Relaxed crystal structures

Pb(OH)Br (Pnma), relaxed in r2SCAN+rVV10:
{"group": "Pnma", "cell": {"a": 7.378, "b": 4.076, "c": 9.944}, "sites": [["Pb", "4c", 0.1973, 0.25, 0.0831], ["O", "4c", 0.3782, 0.25, 0.4597], ["H", "4c", 0.2995, 0.25, 0.3818], ["Br", "4c", 0.446, 0.25, 0.8192]]}

Pb(OH)Cl (Pnma), relaxed in r2SCAN+rVV10:
{"group": "Pnma", "cell": {"a": 7.086, "b": 4.015, "c": 9.62}, "sites": [["Pb", "4c", 0.2064, 0.25, 0.0867], ["O", "4c", 0.3732, 0.25, 0.4582], ["H", "4c", 0.2873, 0.25, 0.3801], ["Cl", "4c", 0.4414, 0.25, 0.8216]]}

Pb(OH)Cl (P63mc), relaxed in r2SCAN+rVV10:
{"group": "P6_3mc", "cell": {"a": 4.149, "c": 9.893}, "sites": [["Pb", "2b", "1/3", "2/3", 0], ["Cl", "2b", "1/3", "2/3", 0.2991], ["O", "2a", 0, 0, 0.0662], ["H", "2a", 0, 0, 0.1643]]}

Pb(OH)4 (Fdd2), relaxed in r2SCAN+rVV10:
{"group": "Fdd2", "cell": {"a": 11.117, "b": 10.04, "c": 5.47}, "sites": [["Pb", "8a", 0, 0, 0], ["O", "16b", 0.0751, 0.1375, 0.2769], ["O", "16b", 0.0752, 0.1347, 0.7497], ["H", "16b", 0.0635, 0.1159, 0.4555], ["H", "16b", 0.0295, 0.2175, 0.7698]]}

Pb(OH)4 (Cc), relaxed in r2SCAN+rVV10:
{"group": "Cc", "cell": {"a": 6.387, "b": 9.896, "c": 5.131, "beta": 90.64}, "sites": [["Pb", "4a", 0, 0.2539, 0], ["O", "4a", 0.2559, 0.3378, 0.252], ["O", "4a", 0.222, 0.1657, 0.7198], ["O", "4a", -0.0109, 0.4361, 0.7988], ["O", "4a", -0.0018, 0.0816, 0.2326], ["H", "4a", 0.2959, 0.4317, 0.2175], ["H", "4a", 0.2312, 0.0679, 0.7454], ["H", "4a", 0.0146, 0.5022, 0.9375], ["H", "4a", 0.0446, 0.1117, 0.405]]}

Pb(OH)4 (I41), relaxed in r2SCAN+rVV10:
{"group": "I4_1", "cell": {"a": 7.613, "c": 5.69}, "sites": [["Pb", "4a", 0, 0, 0], ["O", "8b", -0.0104, 0.2072, 0.2627], ["O", "8b", 0.0338, 0.1848, 0.7293], ["H", "8b", -0.0299, 0.1756, 0.4285], ["H", "8b", 0.092, 0.2867, 0.8015]]}

Pb(OH)2 (Fdd2), relaxed in r2SCAN+rVV10:
{"group": "Fdd2", "cell": {"a": 11.986, "b": 9.274, "c": 4.511}, "sites": [["Pb", "8a", 0, 0, 0], ["O", "16b", 0.0512, 0.181, 0.3116], ["H", "16b", 0.012, 0.2008, 0.4966]]}

Pb(OH)2·H2O (P4bm), relaxed in r2SCAN+rVV10:
{"group": "P4bm", "cell": {"a": 6.245, "c": 3.784}, "sites": [["Pb", "2a", 0, 0, 0], ["O", "4c", 0.243, 0.743, 0.273], ["H", "4c", 0.3367, 0.8367, 0.4094], ["O", "2b", 0.5, 0, 0.7739], ["H", "4c", 0.0852, 0.5852, -0.0639]]}

PbZn(OH)4 (C2), relaxed in r2SCAN+rVV10:
{"group": "C2", "cell": {"a": 9.475, "b": 4.349, "c": 6.429, "beta": 129.95}, "sites": [["Pb", "2a", 0, 0, 0], ["Zn", "2b", 0, 0.5392, 0.5], ["O", "4c", 0.1166, 0.3018, 0.8375], ["O", "4c", 0.2775, 0.221, 0.402], ["H", "4c", 0.2008, 0.4423, -0.0129], ["H", "4c", 0.2629, 0.4298, 0.4426]]}

PbBe(OH)4 (C2), relaxed in r2SCAN+rVV10:
{"group": "C2", "cell": {"a": 9.361, "b": 4.327, "c": 6.155, "beta": 134.91}, "sites": [["Pb", "2a", 0, 0, 0], ["Be", "2b", 0, 0.5331, 0.5], ["O", "4c", 0.1137, 0.3067, 0.7981], ["O", "4c", 0.3319, 0.2489, 0.4418], ["H", "4c", 0.2033, 0.4448, 0.973], ["H", "4c", 0.3363, 0.461, 0.3975]]}

PbBe(OH)4 (P21), relaxed in r2SCAN+rVV10:
{"group": "P2_1", "cell": {"a": 6.141, "b": 4.327, "c": 6.74, "beta": 91.52}, "sites": [["Pb", "2a", 0.2088, 0, 0.219], ["Be", "2a", 0.2569, 0.9601, 0.7321], ["O", "2a", 0.0475, 0.165, 0.6504], ["O", "2a", 0.1686, 0.7126, 0.9006], ["O", "2a", 0.3603, 0.8064, 0.54], ["O", "2a", 0.4288, 0.194, 0.851], ["H", "2a", 0.0434, 0.5497, 0.4434], ["H", "2a", 0.2485, 0.5182, 0.8899], ["H", "2a", 0.4363, 0.6107, 0.5237], ["H", "2a", 0.4927, 0.5636, 0.0552]]}
